Relaxed crystal structures

TlMgBO3 (P213), relaxed in r2SCAN:
{"group": "P2_13", "cell": {"a": 6.918}, "sites": [["Tl", "4a", 0.1345, 0.1345, 0.1345], ["Mg", "4a", 0.8586, 0.8586, 0.8586], ["B", "4a", 0.3945, 0.3945, 0.3945], ["O", "12b", 0.4022, 0.2488, 0.5294]]}

PbMg4GeV2O12 (I-42d), relaxed in r2SCAN:
{"group": "I-42d", "cell": {"a": 6.874, "c": 20.032}, "sites": [["Pb", "4b", 0, 0, 0.5], ["Mg", "8d", 0.2188, 0.25, 0.125], ["Mg", "8c", 0, 0, 0.2269], ["V", "8d", 0.6558, 0.25, 0.125], ["Ge", "4a", 0, 0, 0], ["O", "16e", 0.0536, 0.2141, 0.0448], ["O", "16e", 0.4955, 0.3079, 0.1875], ["O", "16e", 0.2341, 0.5397, 0.0957]]}

PbMg4GeV2O12 (I212121), relaxed in r2SCAN:
{"group": "I2_12_12_1", "cell": {"a": 6.91, "b": 6.875, "c": 19.921}, "sites": [["Pb", "4c", 0, 0.25, 0.1293], ["V", "4c", 0, 0.25, 0.6255], ["Mg", "4c", 0, 0.25, 0.8482], ["Mg", "4c", 0, 0.25, 0.3927], ["Mg", "4a", 0.7454, 0, 0.25], ["Mg", "4b", 0.25, 0.9834, 0], ["Ge", "4a", 0.1613, 0, 0.25], ["V", "4b", 0.25, 0.4086, 0], ["O", "8d", 0.057, 0.4534, 0.6708], ["O", "8d", 0.2046, 0.1921, 0.5804], ["O", "8d", 0.4887, 0.5555, 0.8139], ["O", "8d", 0.3108, 0.7519, 0.4375], ["O", "8d", 0.2273, 0.7894, 0.7183], ["O", "8d", 0.5436, 0.0263, 0.5283]]}

TlSrMg3V3O12 (C2/c), relaxed in r2SCAN:
{"group": "C2/c", "cell": {"a": 12.208, "b": 12.957, "c": 6.885, "beta": 110.81}, "sites": [["Tl", "4e", 0, 0.989, 0.25], ["Sr", "4b", 0, 0.5, 0], ["Mg", "4e", 0, 0.2542, 0.25], ["Mg", "8f", 0.2857, 0.6626, 0.3784], ["V", "4e", 0, 0.7153, 0.25], ["V", "8f", 0.2388, 0.8818, 0.1204], ["O", "8f", 0.4639, 0.7165, 0.5195], ["O", "8f", 0.1087, 0.628, 0.274], ["O", "8f", 0.3388, 0.6705, 0.1209], ["O", "8f", 0.1125, 0.3883, 0.3279], ["O", "8f", 0.2185, 0.8164, 0.3222], ["O", "8f", 0.3101, 0.5041, 0.3833]]}

TlBaMg3V3O12 (C2/c), relaxed in r2SCAN:
{"group": "C2/c", "cell": {"a": 12.211, "b": 13.207, "c": 6.966, "beta": 111.11}, "sites": [["Tl", "4e", 0, 0.99, 0.25], ["Ba", "4b", 0, 0.5, 0], ["Mg", "4e", 0, 0.2498, 0.25], ["Mg", "8f", 0.2868, 0.6628, 0.3795], ["V", "4e", 0, 0.721, 0.25], ["V", "8f", 0.2371, 0.8809, 0.1198], ["O", "8f", 0.4641, 0.7127, 0.5204], ["O", "8f", 0.1096, 0.6357, 0.2787], ["O", "8f", 0.3415, 0.667, 0.1229], ["O", "8f", 0.1149, 0.3789, 0.3316], ["O", "8f", 0.2173, 0.817, 0.3201], ["O", "8f", 0.3042, 0.5036, 0.3791]]}

TlBaMg3V3O12 (Imma), relaxed in r2SCAN:
{"group": "Imma", "cell": {"a": 11.094, "b": 13.854, "c": 6.975}, "sites": [["Tl", "4b", 0, 0, 0.5], ["Ba", "4e", 0, 0.25, 0.5849], ["Mg", "4a", 0, 0, 0], ["Mg", "8g", 0.25, 0.3615, 0.25], ["V", "4e", 0, 0.25, 0.074], ["V", "8g", 0.25, 0.5651, 0.25], ["O", "8h", 0, 0.3477, 0.9306], ["O", "8i", 0.1254, 0.25, 0.225], ["O", "16j", 0.2968, 0.6307, 0.0557], ["O", "16j", 0.138, 0.483, 0.1945]]}

TlSrMg3V3O12 (Imma), relaxed in r2SCAN:
{"group": "Imma", "cell": {"a": 11.003, "b": 13.705, "c": 6.889}, "sites": [["Tl", "4b", 0, 0, 0.5], ["Sr", "4e", 0, 0.25, 0.5799], ["Mg", "4a", 0, 0, 0], ["Mg", "8g", 0.25, 0.3614, 0.25], ["V", "4e", 0, 0.25, 0.0652], ["V", "8g", 0.25, 0.5678, 0.25], ["O", "8h", 0, 0.3478, 0.9171], ["O", "8i", 0.1246, 0.25, 0.2212], ["O", "16j", 0.3024, 0.6342, 0.0563], ["O", "16j", 0.1391, 0.4834, 0.1923]]}
